Relaxed crystal structures

Co3TeO6 (C2/c), relaxed in r2SCAN+U:
{"group": "C2/c", "cell": {"a": 14.821, "b": 8.858, "c": 10.381, "beta": 94.94}, "sites": [["Co", "4e", 0, 0.1894, 0.25], ["Co", "8f", 0.025, 0.3456, 0.5377], ["Co", "8f", 0.1398, 0.1444, 0.7687], ["Co", "8f", 0.1635, 0.2925, 0.0544], ["Co", "8f", 0.2039, 0.138, 0.4266], ["Te", "4a", 0, 0, 0], ["Te", "8f", 0.1617, 0.4999, 0.3006], ["O", "8f", 0.0706, 0.015, 0.1622], ["O", "8f", 0.0727, 0.1602, 0.9334], ["O", "8f", 0.0728, 0.1645, 0.4382], ["O", "8f", 0.0808, 0.4857, 0.9378], ["O", "8f", 0.0936, 0.3464, 0.2031], ["O", "8f", 0.1039, 0.342, 0.6967], ["O", "8f", 0.2271, 0.3378, 0.8901], ["O", "8f", 0.2371, 0.3507, 0.3953], ["O", "8f", 0.2493, 0.4735, 0.1696]]}

CoU2O6 (P321), relaxed in HSE06:
{"group": "P321", "cell": {"a": 9.151, "c": 4.971}, "sites": [["Co", "1a", 0, 0, 0], ["Co", "2d", "1/3", "2/3", 0.5111], ["U", "3e", 0.3518, 0, 0], ["U", "3f", 0.6858, 0, 0.5], ["O", "6g", 0.1234, 0.8974, 0.7783], ["O", "6g", 0.4369, 0.5458, 0.7387], ["O", "6g", 0.2224, 0.7804, 0.2793]]}

La4Co3O10 (P21/c), relaxed in r2SCAN+U:
{"group": "P2_1/a", "cell": {"a": 5.39, "b": 5.492, "c": 14.505, "beta": 101.22}, "sites": [["Co", "2a", 0, 0, 0], ["Co", "4e", 0.133, 0.0016, 0.2766], ["La", "4e", 0.5481, 0, 0.1347], ["La", "4e", 0.6979, 0.9881, 0.3991], ["O", "4e", 0.2733, 0.2173, 0.9802], ["O", "4e", 0.0725, 0.0649, 0.132], ["O", "4e", 0.3927, 0.2498, 0.2937], ["O", "4e", 0.3764, 0.7489, 0.2658], ["O", "4e", 0.2156, 0.9523, 0.4357]]}

CoPa2O6 (C2/m), relaxed in r2SCAN+U:
{"group": "I2/m", "cell": {"a": 11.165, "b": 3.795, "c": 5.269, "beta": 94.14}, "sites": [["Co", "2a", 0, 0, 0], ["Pa", "4i", 0.3384, 0, 0.0102], ["O", "4i", 0.5075, 0, 0.2457], ["O", "4i", 0.1653, 0, 0.2238], ["O", "4i", 0.1749, 0, 0.7157]]}

Co2Pa2O7 (Fd-3m), relaxed in r2SCAN+U:
{"group": "Fd-3m", "origin": 2, "cell": {"a": 10.361}, "sites": [["Co", "16c", 0, 0, 0], ["Pa", "16d", 0.5, 0.5, 0.5], ["O", "48f", 0.3678, 0.125, 0.125], ["O", "8b", 0.375, 0.375, 0.375]]}

La6Co5TeO18 (P21/c), relaxed in r2SCAN+U:
{"group": "P2_1/n", "cell": {"a": 16.638, "b": 5.587, "c": 7.877, "beta": 89.77}, "sites": [["Te", "2c", 0, 0.5, 0], ["Co", "4e", 0.3344, 0.5002, -0.0001], ["Co", "2b", 0.5, 0, 0], ["Co", "4e", 0.1661, 0.0056, -0.0013], ["La", "4e", 1.0002, 0.0294, 0.272], ["La", "4e", 0.3201, 0.0482, 0.2462], ["La", "4e", 0.672, 0.0352, 0.2313], ["O", "4e", 0.031, 0.4918, 0.234], ["O", "4e", 0.3565, 0.4844, 0.2459], ["O", "4e", 0.688, 0.4813, 0.2428], ["O", "4e", 0.2417, 0.2941, 0.0345], ["O", "4e", 0.5722, 0.292, 0.0338], ["O", "4e", 0.9107, 0.2956, 0.0527], ["O", "4e", 0.065, 0.2245, 0.9528], ["O", "4e", 0.4042, 0.2224, 0.9613], ["O", "4e", 0.7348, 0.2198, 0.9622]]}

Co4U2O9 (P3c1), relaxed in r2SCAN+U:
{"group": "P3c1", "cell": {"a": 5.377, "c": 14.588}, "sites": [["Co", "2a", 0, 0, 0], ["Co", "2a", 0, 0, 0.3026], ["U", "2b", "1/3", "2/3", 0.6582], ["Co", "2b", "1/3", "2/3", 0.9513], ["U", "2c", "2/3", "1/3", 0.3338], ["Co", "2c", "2/3", "1/3", 0.6037], ["O", "6d", 0.0319, 0.3623, 0.0639], ["O", "6d", 0.6954, 0.6971, 0.3997], ["O", "6d", 0.3528, 0.0275, 0.7343]]}

Ac8Co7TeO24 (R-3), relaxed in r2SCAN+U:
{"group": "R-3", "cell": {"a": 11.344, "c": 13.666}, "sites": [["Te", "3a", 0, 0, 0], ["Co", "3b", 0, 0, 0.5], ["Co", "9d", 0.5, 0, 0.5], ["Co", "9e", 0.5, 0, 0], ["Ac", "6c", 0, 0, 0.254], ["Ac", "18f", 0.6505, 0.819, 0.0839], ["O", "18f", 0.1527, 0.115, 0.0803], ["O", "18f", 0.0006, 0.2304, 0.2431], ["O", "18f", -0.0106, 0.7264, 0.2551], ["O", "18f", 0.8337, 0.9256, 0.4167]]}

AcCoO3 (R-3c), relaxed in r2SCAN+U:
{"group": "R-3c", "cell": {"a": 5.546, "c": 13.623}, "sites": [["Ac", "6a", 0, 0, 0.25], ["Co", "6b", 0, 0, 0], ["O", "18e", 0.5146, 0, 0.25]]}

CoPa2O6 (C2/c), relaxed in r2SCAN+U:
{"group": "C2/c", "cell": {"a": 11.891, "b": 5.234, "c": 7.696, "beta": 109.84}, "sites": [["Co", "4e", 0, 0.0049, 0.25], ["Pa", "8f", 0.1614, 0.4993, 0.5758], ["O", "8f", 0.0046, 0.2624, 0.4577], ["O", "8f", 0.1518, 0.2287, 0.8405], ["O", "8f", 0.1925, 0.2854, 0.3337]]}

CoPa2O6 (Pbcn), relaxed in r2SCAN+U:
{"group": "Pbcn", "cell": {"a": 5.233, "b": 16.033, "c": 5.354}, "sites": [["Co", "4c", 0, 0.4151, 0.25], ["Pa", "4c", 0, 0.0757, 0.25], ["Pa", "4c", 0, 0.7528, 0.25], ["O", "8d", 0.264, 0.1573, 0.5181], ["O", "8d", 0.2674, 0.4823, 0.4381], ["O", "8d", 0.2266, 0.8203, 0.5317]]}

CoPa2O6 (Pbcn), relaxed in r2SCAN+U:
{"group": "Pbcn", "cell": {"a": 15.584, "b": 5.356, "c": 5.328}, "sites": [["Co", "4c", 0, 0.1966, 0.25], ["Pa", "8d", 0.1567, 0.2555, 0.6993], ["O", "8d", 0.089, 0.4405, 0.3892], ["O", "8d", 0.0842, 0.0498, 0.9878], ["O", "8d", 0.2493, 0.0223, 0.4552]]}

CoPa2O6 (I41/acd), relaxed in r2SCAN+U:
{"group": "I4_1/acd", "origin": 2, "cell": {"a": 5.34, "c": 31.24}, "sites": [["Co", "8a", 0, 0.25, 0.375], ["Pa", "16d", 0, 0.25, 0.5466], ["O", "16e", 0.2721, 0, 0.25], ["O", "32g", 0.1976, 0.4474, 0.4186]]}
